Relaxed structures from a DFT study of Al(C2H5)3 adsorbed on Al-terminated RuAl(100)

They can include metastable forms and reference structures, such as a clean host or a free molecule. Learned potentials proposed many of the starting structures, and made any amorphous part.

A slab (Al49C6H15Ru36), relaxed in rev-vdW-DF2 with the first 48 atoms held:
106
Lattice="10.7907 0 0 -4.1503 9.9606 0 0 0 27.5" pbc="T T F"
Al 0 0 6
Al 4.15 0.83 6
Al 8.3 1.66 6
Al 1.66 2.49 6
Al 5.81 3.32 6
Al -0.83 4.15 6
Al 3.32 4.98 6
Al 7.471 5.81 6
Al 0.83 6.64 6
Al 4.98 7.471 6
Al -1.66 8.3 6
Al 2.49 9.131 6
Ru 2.075 0.415 7.496
Ru 6.225 1.245 7.496
Ru -0.415 2.075 7.496
Ru 3.735 2.905 7.496
Ru 7.886 3.735 7.496
Ru 1.245 4.565 7.496
Ru 5.395 5.395 7.496
Ru -1.245 6.225 7.496
Ru 2.905 7.056 7.496
Ru 7.055 7.886 7.496
Ru 0.415 8.716 7.496
Ru 4.565 9.546 7.496
Al 0 0 8.993
Al 4.15 0.83 8.993
Al 8.3 1.66 8.993
Al 1.66 2.49 8.993
Al 5.81 3.32 8.993
Al -0.83 4.15 8.993
Al 3.32 4.98 8.993
Al 7.471 5.81 8.993
Al 0.83 6.64 8.993
Al 4.98 7.471 8.993
Al -1.66 8.3 8.993
Al 2.49 9.131 8.993
Ru 2.075 0.415 10.489
Ru 6.225 1.245 10.489
Ru -0.415 2.075 10.489
Ru 3.735 2.905 10.489
Ru 7.886 3.735 10.489
Ru 1.245 4.565 10.489
Ru 5.395 5.395 10.489
Ru -1.245 6.225 10.489
Ru 2.905 7.056 10.489
Ru 7.055 7.886 10.489
Ru 0.415 8.716 10.489
Ru 4.565 9.546 10.489
Al 10.762 0.002 12.012
Al 4.156 0.835 11.961
Al 8.313 1.633 12.015
Al 1.646 2.481 11.966
Al 5.817 3.307 11.954
Al -0.833 4.135 11.965
Al 3.318 4.981 11.951
Al 7.474 5.816 11.96
Al 0.829 6.641 11.952
Al 4.976 7.508 11.984
Al -1.673 8.303 11.955
Al 2.524 9.142 11.986
Ru 2.086 0.416 13.527
Ru 6.243 1.246 13.524
Ru 3.731 2.909 13.508
Ru 7.883 3.739 13.527
Ru 1.249 4.574 13.491
Ru 5.392 5.382 13.477
Ru -1.242 6.225 13.512
Ru 2.904 7.058 13.507
Ru 7.047 7.902 13.523
Ru 0.403 8.711 13.485
Ru -0.427 2.055 13.559
Ru 4.578 9.571 13.906
Al 4.166 0.836 14.775
Al 1.65 2.509 14.765
Al 5.795 3.322 14.76
Al -0.812 4.15 14.76
Al 3.313 4.984 14.776
Al 7.466 5.819 14.763
Al 0.832 6.636 14.779
Al 4.997 7.357 14.789
Al -1.656 8.29 14.763
Al 2.379 9.108 14.798
Al 0.151 0.021 14.965
Al 8.269 1.812 14.998
Al 4.723 9.746 16.511
H 0.906 0.615 17.075
H 7.181 2.214 17.104
C 8.212 1.825 17.207
H 8.991 3.867 17.211
H -2.676 8.202 17.256
C -4.08 9.884 17.295
H 4.126 7.467 17.584
H 2.732 8.505 17.556
H -0.593 2.658 17.687
C 9.132 2.921 17.766
C 3.814 8.507 17.809
H 6.532 7.763 17.889
C -3.514 8.575 17.869
H 8.052 1.087 18.021
H 10.353 0.476 18.112
H 8.92 3.147 18.825
H -3.133 8.705 18.896
C 3.975 8.773 19.313
H 5.032 8.751 19.622
H 3.577 9.76 19.602
H 3.442 8.029 19.927

A slab (Al49C6H15Ru36), relaxed in rev-vdW-DF2 with the first 48 atoms held:
106
Lattice="10.7907 0 0 -4.1503 9.9606 0 0 0 27.5" pbc="T T F"
Al 0 0 6
Al 4.15 0.83 6
Al 8.3 1.66 6
Al 1.66 2.49 6
Al 5.81 3.32 6
Al -0.83 4.15 6
Al 3.32 4.98 6
Al 7.471 5.81 6
Al 0.83 6.64 6
Al 4.98 7.471 6
Al -1.66 8.3 6
Al 2.49 9.131 6
Ru 2.075 0.415 7.496
Ru 6.225 1.245 7.496
Ru -0.415 2.075 7.496
Ru 3.735 2.905 7.496
Ru 7.886 3.735 7.496
Ru 1.245 4.565 7.496
Ru 5.395 5.395 7.496
Ru -1.245 6.225 7.496
Ru 2.905 7.056 7.496
Ru 7.055 7.886 7.496
Ru 0.415 8.716 7.496
Ru 4.565 9.546 7.496
Al 0 0 8.993
Al 4.15 0.83 8.993
Al 8.3 1.66 8.993
Al 1.66 2.49 8.993
Al 5.81 3.32 8.993
Al -0.83 4.15 8.993
Al 3.32 4.98 8.993
Al 7.471 5.81 8.993
Al 0.83 6.64 8.993
Al 4.98 7.471 8.993
Al -1.66 8.3 8.993
Al 2.49 9.131 8.993
Ru 2.075 0.415 10.489
Ru 6.225 1.245 10.489
Ru -0.415 2.075 10.489
Ru 3.735 2.905 10.489
Ru 7.886 3.735 10.489
Ru 1.245 4.565 10.489
Ru 5.395 5.395 10.489
Ru -1.245 6.225 10.489
Ru 2.905 7.056 10.489
Ru 7.055 7.886 10.489
Ru 0.415 8.716 10.489
Ru 4.565 9.546 10.489
Al 0 0 11.951
Al 4.152 0.848 11.966
Al 8.294 1.672 11.954
Al 1.675 2.499 11.967
Al 5.795 3.347 12.014
Al -0.834 4.145 11.959
Al 3.351 4.977 12.014
Al 7.435 5.8 11.986
Al 0.843 6.638 11.954
Al 4.985 7.434 11.986
Al -1.66 8.3 11.951
Al 2.487 9.124 11.959
Ru 2.069 0.406 13.487
Ru 6.227 1.237 13.521
Ru -0.412 2.071 13.511
Ru 7.869 3.736 13.521
Ru 1.238 4.564 13.523
Ru -1.235 6.231 13.483
Ru 2.912 7.04 13.521
Ru 7.055 7.884 13.508
Ru 0.411 8.716 13.51
Ru 4.567 9.558 13.483
Ru 3.749 2.926 13.57
Ru 5.381 5.372 13.908
Al 4.129 0.827 14.765
Al 8.312 1.659 14.757
Al 1.667 2.47 14.766
Al -0.841 4.147 14.767
Al 7.579 5.834 14.797
Al 0.825 6.65 14.759
Al 4.961 7.58 14.796
Al -1.664 8.306 14.779
Al 2.492 9.12 14.767
Al -4.144 9.959 14.779
Al 5.86 3.17 14.981
Al 3.166 4.969 14.977
Al 5.239 5.155 16.526
H 5.586 2.16 17.048
H 2.331 4.38 17.027
H 7.997 2.424 17.235
C 5.943 3.192 17.236
C 3.175 5.064 17.249
H 1.765 6.744 17.24
H 7.889 4.109 17.736
H 7.172 6.419 17.66
H 5.738 7.399 17.68
C 7.371 3.139 17.799
C 2.618 6.372 17.833
H 3.362 7.185 17.836
C 6.086 6.366 17.879
H 5.262 3.483 18.059
H 3.665 4.499 18.065
H 7.389 2.814 18.852
H 2.258 6.241 18.867
C 5.878 6.03 19.362
H 6.28 5.037 19.616
H 4.811 6.027 19.634
H 6.376 6.755 20.028

A slab (Al49C6H15Ru36), relaxed in rev-vdW-DF2 with the first 48 atoms held:
106
Lattice="10.7907 0 0 -4.1503 9.9606 0 0 0 27.5" pbc="T T F"
Al 0 0 6
Al 4.15 0.83 6
Al 8.3 1.66 6
Al 1.66 2.49 6
Al 5.81 3.32 6
Al -0.83 4.15 6
Al 3.32 4.98 6
Al 7.471 5.81 6
Al 0.83 6.64 6
Al 4.98 7.471 6
Al -1.66 8.3 6
Al 2.49 9.131 6
Ru 2.075 0.415 7.496
Ru 6.225 1.245 7.496
Ru -0.415 2.075 7.496
Ru 3.735 2.905 7.496
Ru 7.886 3.735 7.496
Ru 1.245 4.565 7.496
Ru 5.395 5.395 7.496
Ru -1.245 6.225 7.496
Ru 2.905 7.056 7.496
Ru 7.055 7.886 7.496
Ru 0.415 8.716 7.496
Ru 4.565 9.546 7.496
Al 0 0 8.993
Al 4.15 0.83 8.993
Al 8.3 1.66 8.993
Al 1.66 2.49 8.993
Al 5.81 3.32 8.993
Al -0.83 4.15 8.993
Al 3.32 4.98 8.993
Al 7.471 5.81 8.993
Al 0.83 6.64 8.993
Al 4.98 7.471 8.993
Al -1.66 8.3 8.993
Al 2.49 9.131 8.993
Ru 2.075 0.415 10.489
Ru 6.225 1.245 10.489
Ru -0.415 2.075 10.489
Ru 3.735 2.905 10.489
Ru 7.886 3.735 10.489
Ru 1.245 4.565 10.489
Ru 5.395 5.395 10.489
Ru -1.245 6.225 10.489
Ru 2.905 7.056 10.489
Ru 7.055 7.886 10.489
Ru 0.415 8.716 10.489
Ru 4.565 9.546 10.489
Al 0.002 -0.001 11.952
Al 4.146 0.867 11.986
Al 8.289 1.663 11.954
Al 1.695 2.5 11.986
Al 5.78 3.323 12.009
Al -0.824 4.155 11.96
Al 3.333 4.955 12.015
Al 7.455 5.803 11.967
Al 0.835 6.629 11.955
Al 4.979 7.453 11.965
Al -1.661 8.301 11.953
Al 2.492 9.136 11.959
Ru 2.075 0.418 13.509
Ru 6.221 1.258 13.523
Ru -0.424 2.069 13.486
Ru 7.895 3.736 13.52
Ru 1.261 4.563 13.522
Ru -1.25 6.229 13.513
Ru 2.903 7.065 13.524
Ru 7.061 7.891 13.494
Ru 0.414 8.705 13.485
Ru 4.57 9.544 13.502
Ru 5.38 5.379 13.565
Ru 3.745 2.931 13.897
Al 4.168 0.725 14.795
Al 8.31 1.644 14.759
Al 1.554 2.467 14.803
Al -0.818 4.154 14.769
Al 7.463 5.821 14.774
Al 0.817 6.64 14.756
Al 4.998 7.476 14.764
Al -1.665 8.303 14.78
Al 2.491 9.142 14.773
Al -4.146 9.954 14.777
Al 5.943 3.344 14.936
Al 3.267 5.134 14.987
Al 3.869 3.153 16.544
H 6.784 2.798 16.762
H 3.648 6.143 17.1
C 3.197 5.14 17.219
H 1.201 6.048 17.214
C 5.872 3.176 17.276
H 6.346 5.304 17.549
H 3.219 0.936 17.622
H 1.792 1.933 17.583
H 1.19 4.344 17.671
C 2.874 1.971 17.825
C 1.769 5.276 17.765
H 5.66 2.296 17.917
H 3.825 4.742 18.04
C 6.316 4.37 18.137
H 7.32 4.216 18.565
H 1.758 5.578 18.826
H 5.633 4.546 18.982
C 3.051 2.281 19.32
H 4.114 2.275 19.613
H 2.65 3.273 19.582
H 2.538 1.548 19.964

A slab (Al49C6H15Ru36), relaxed in rev-vdW-DF2 with the first 48 atoms held:
106
Lattice="10.7907 0 0 -4.1503 9.9606 0 0 0 27.5" pbc="T T F"
Al 0 0 6
Al 4.15 0.83 6
Al 8.3 1.66 6
Al 1.66 2.49 6
Al 5.81 3.32 6
Al -0.83 4.15 6
Al 3.32 4.98 6
Al 7.471 5.81 6
Al 0.83 6.64 6
Al 4.98 7.471 6
Al -1.66 8.3 6
Al 2.49 9.131 6
Ru 2.075 0.415 7.496
Ru 6.225 1.245 7.496
Ru -0.415 2.075 7.496
Ru 3.735 2.905 7.496
Ru 7.886 3.735 7.496
Ru 1.245 4.565 7.496
Ru 5.395 5.395 7.496
Ru -1.245 6.225 7.496
Ru 2.905 7.056 7.496
Ru 7.055 7.886 7.496
Ru 0.415 8.716 7.496
Ru 4.565 9.546 7.496
Al 0 0 8.993
Al 4.15 0.83 8.993
Al 8.3 1.66 8.993
Al 1.66 2.49 8.993
Al 5.81 3.32 8.993
Al -0.83 4.15 8.993
Al 3.32 4.98 8.993
Al 7.471 5.81 8.993
Al 0.83 6.64 8.993
Al 4.98 7.471 8.993
Al -1.66 8.3 8.993
Al 2.49 9.131 8.993
Ru 2.075 0.415 10.489
Ru 6.225 1.245 10.489
Ru -0.415 2.075 10.489
Ru 3.735 2.905 10.489
Ru 7.886 3.735 10.489
Ru 1.245 4.565 10.489
Ru 5.395 5.395 10.489
Ru -1.245 6.225 10.489
Ru 2.905 7.056 10.489
Ru 7.055 7.886 10.489
Ru 0.415 8.716 10.489
Ru 4.565 9.546 10.489
Al 4.144 0.823 11.956
Al 8.304 1.661 11.954
Al 1.659 2.482 11.957
Al 5.814 3.327 11.957
Al -0.835 4.171 11.965
Al 3.327 4.981 11.957
Al 7.47 5.841 12.009
Al 0.809 6.637 11.962
Al 5.016 7.474 11.987
Al -1.688 8.289 12.014
Al 2.49 9.127 11.954
Al 6.651 9.93 11.988
Ru 2.076 0.399 13.525
Ru 6.232 1.24 13.492
Ru -0.418 2.093 13.495
Ru 3.731 2.905 13.492
Ru 7.887 3.728 13.52
Ru 1.254 4.557 13.516
Ru 5.409 5.397 13.525
Ru 2.892 7.049 13.487
Ru 0.422 8.716 13.522
Ru 4.568 9.545 13.508
Ru -1.264 6.243 13.559
Ru 7.078 7.879 13.897
Al -0.023 0.11 14.804
Al 4.16 0.846 14.753
Al 8.295 1.657 14.778
Al 1.667 2.475 14.773
Al 5.794 3.299 14.757
Al -0.823 4.166 14.774
Al 3.336 4.976 14.777
Al 0.827 6.624 14.764
Al 4.873 7.45 14.795
Al 2.493 9.133 14.775
Al 7.492 5.679 14.933
Al -1.51 8.355 14.987
Al 7.302 7.748 16.545
H 6.958 4.829 16.757
H -0.496 7.985 17.095
H 3.536 0.468 17.221
C -1.504 8.424 17.218
C 7.33 5.743 17.273
H -1.333 5.275 17.551
H 5.085 8.386 17.629
H 6.076 9.818 17.591
H 1.831 0.462 17.673
C 6.12 8.736 17.831
C -1.382 9.852 17.769
H 6.447 5.947 17.912
H -1.892 7.787 18.037
C 8.522 5.303 18.137
H 8.371 4.298 18.564
H -1.084 9.863 18.831
H -2.095 5.986 18.983
C 6.434 8.557 19.325
H 6.434 7.494 19.616
H -3.367 8.963 19.585
H 5.699 9.065 19.972

A slab (Al49C6H15Ru36), relaxed in rev-vdW-DF2 with the first 48 atoms held:
106
Lattice="10.7907 0 0 -4.1503 9.9606 0 0 0 27.5" pbc="T T F"
Al 0 0 6
Al 4.15 0.83 6
Al 8.3 1.66 6
Al 1.66 2.49 6
Al 5.81 3.32 6
Al -0.83 4.15 6
Al 3.32 4.98 6
Al 7.471 5.81 6
Al 0.83 6.64 6
Al 4.98 7.471 6
Al -1.66 8.3 6
Al 2.49 9.131 6
Ru 2.075 0.415 7.496
Ru 6.225 1.245 7.496
Ru -0.415 2.075 7.496
Ru 3.735 2.905 7.496
Ru 7.886 3.735 7.496
Ru 1.245 4.565 7.496
Ru 5.395 5.395 7.496
Ru -1.245 6.225 7.496
Ru 2.905 7.056 7.496
Ru 7.055 7.886 7.496
Ru 0.415 8.716 7.496
Ru 4.565 9.546 7.496
Al 0 0 8.993
Al 4.15 0.83 8.993
Al 8.3 1.66 8.993
Al 1.66 2.49 8.993
Al 5.81 3.32 8.993
Al -0.83 4.15 8.993
Al 3.32 4.98 8.993
Al 7.471 5.81 8.993
Al 0.83 6.64 8.993
Al 4.98 7.471 8.993
Al -1.66 8.3 8.993
Al 2.49 9.131 8.993
Ru 2.075 0.415 10.489
Ru 6.225 1.245 10.489
Ru -0.415 2.075 10.489
Ru 3.735 2.905 10.489
Ru 7.886 3.735 10.489
Ru 1.245 4.565 10.489
Ru 5.395 5.395 10.489
Ru -1.245 6.225 10.489
Ru 2.905 7.056 10.489
Ru 7.055 7.886 10.489
Ru 0.415 8.716 10.489
Ru 4.565 9.546 10.489
Al -0.011 0.035 11.987
Al 4.15 0.834 11.955
Al 8.329 1.672 12.01
Al 1.628 2.488 11.99
Al 5.831 3.323 11.965
Al -0.829 4.119 12.014
Al 3.311 4.976 11.958
Al 7.475 5.789 11.96
Al 0.828 6.631 11.956
Al 4.978 7.477 11.956
Al -1.663 8.302 11.952
Al 2.495 9.137 11.957
Ru 2.073 0.419 13.509
Ru 6.219 1.244 13.524
Ru 3.753 2.909 13.496
Ru 1.23 4.558 13.529
Ru 5.384 5.4 13.513
Ru -1.247 6.233 13.514
Ru 2.907 7.053 13.493
Ru 7.054 7.871 13.483
Ru 0.409 8.72 13.491
Ru 4.561 9.559 13.526
Ru 7.91 3.724 13.558
Ru -0.429 2.094 13.912
Al 4.147 0.823 14.78
Al 1.774 2.509 14.815
Al 5.823 3.334 14.774
Al 3.304 4.982 14.775
Al 7.455 5.806 14.759
Al 0.84 6.655 14.752
Al 4.973 7.482 14.776
Al -1.657 8.3 14.766
Al 2.478 9.108 14.76
Al 6.66 9.852 14.794
Al 8.173 1.631 14.939
Al -0.843 4.319 14.988
Al -0.632 2.276 16.559
H 7.62 0.812 16.776
H -1.618 5.139 17.065
C -0.814 4.391 17.204
H 0.643 6.031 17.232
C 8.303 1.527 17.29
H -3.02 9.596 17.254
H 7.017 3.293 17.525
H 1.757 2.074 17.627
H 1.344 4.47 17.668
C 0.436 5.085 17.767
H 8.831 0.809 17.949
C 0.749 1.702 17.905
H -1.25 3.783 18.018
C 7.414 2.457 18.129
C 0.84 0.193 18.166
H 6.52 9.731 18.504
H 6.552 1.923 18.559
H 0.319 5.349 18.831
H 0.514 2.226 18.852
H -2.557 9.899 18.931
H 7.963 2.905 18.971
